Relaxed crystal structures

HI (C2/c), relaxed in r2SCAN+rVV10:
{"group": "C2/c", "cell": {"a": 11.67, "b": 11.599, "c": 8.789, "beta": 131.63}, "sites": [["H", "8f", 0.0831, 0.1478, 0.4852], ["H", "8f", 0.1471, 0.4103, 0.4981], ["I", "8f", 0.0203, 0.2466, 0.0198], ["I", "8f", 0.2529, 0.0116, 0.9987]]}

GeH2I2 (Fmm2), relaxed in r2SCAN+rVV10:
{"group": "Fmm2", "cell": {"a": 7.748, "b": 14.569, "c": 4.684}, "sites": [["Ge", "4a", 0, 0, 0.5], ["I", "8c", 0, 0.1423, 0.1888], ["H", "8d", 0.1672, 0, 0.6684]]}

SiH2I2 (Fmm2), relaxed in r2SCAN+rVV10:
{"group": "Fmm2", "cell": {"a": 7.752, "b": 14.578, "c": 4.641}, "sites": [["Si", "4a", 0, 0, 0.5], ["I", "8c", 0, 0.1396, 0.2049], ["H", "8d", 0.1596, 0, 0.6726]]}

HI (P213), relaxed in r2SCAN+rVV10:
{"group": "P2_13", "cell": {"a": 6.166}, "sites": [["I", "4a", 0.9865, 0.9865, 0.9865], ["H", "4a", 0.1386, 0.1386, 0.1386]]}

(HCl)(HI)2 (Cmc21), relaxed in r2SCAN+rVV10:
{"group": "Cmc2_1", "cell": {"a": 18.448, "b": 5.747, "c": 5.725}, "sites": [["Cl", "4a", 0, 0.2284, 0], ["H", "4a", 0, 0.0773, 0.1674], ["I", "8b", 0.1603, 0.766, 0.0083], ["H", "8b", 0.1592, 0.5553, 0.2043]]}

(HBr)(HI)2 (Cmc21), relaxed in r2SCAN+rVV10:
{"group": "Cmc2_1", "cell": {"a": 19.067, "b": 5.677, "c": 5.754}, "sites": [["Br", "4a", 0, 0.2512, 0], ["H", "4a", 0, 0.0725, 0.1773], ["I", "8b", 0.163, 0.7686, 0.0052], ["H", "8b", 0.1625, 0.5569, 0.202]]}

(HBr)(HI)3 (R3), relaxed in r2SCAN+rVV10:
{"group": "R3", "cell": {"a": 8.343, "c": 10.846}, "sites": [["Br", "3a", 0, 0, 0.005], ["H", "3a", 0, 0, 0.1368], ["I", "9b", 0.4878, 0.9856, 0.0239], ["H", "9b", 0.7057, 0.1427, 1.009]]}

HI (P-4), relaxed in r2SCAN+rVV10:
{"group": "P-4", "cell": {"a": 7.159, "c": 4.434}, "sites": [["I", "4h", 0.2406, 0.2732, 0.2685], ["H", "4h", 0.0459, 0.2871, 0.0763]]}

HI (P42/n), relaxed in r2SCAN+rVV10:
{"group": "P4_2/n", "origin": 1, "cell": {"a": 10.121, "c": 4.417}, "sites": [["I", "8g", 0.2542, 0.0359, 0.2273], ["H", "8g", 0.1476, 0.1307, 0.0454]]}

HI (P42/n), relaxed in r2SCAN+rVV10:
{"group": "P4_2/n", "origin": 1, "cell": {"a": 9.979, "c": 4.48}, "sites": [["I", "8g", 0.2413, 0.0298, 0.2069], ["H", "8g", 0.3411, 0.9283, 0.3912]]}

HI (P-421c), relaxed in r2SCAN+rVV10:
{"group": "P-42_1c", "cell": {"a": 8.821, "c": 5.761}, "sites": [["I", "8e", 0.2471, -0.0031, 0.2153], ["H", "8e", 0.3385, 0.8954, 0.4105]]}

HI (P-421c), relaxed in r2SCAN+rVV10:
{"group": "P-42_1c", "cell": {"a": 9.947, "c": 4.579}, "sites": [["I", "8e", 0.2584, 0.9824, 0.2377], ["H", "8e", 0.1761, 0.0901, 0.0312]]}

HI (P-4), relaxed in r2SCAN+D4:
{"group": "P-4", "cell": {"a": 7.301, "c": 4.499}, "sites": [["I", "4h", 0.2397, 0.2712, 0.2645], ["H", "4h", 0.0479, 0.2841, 0.0792]]}
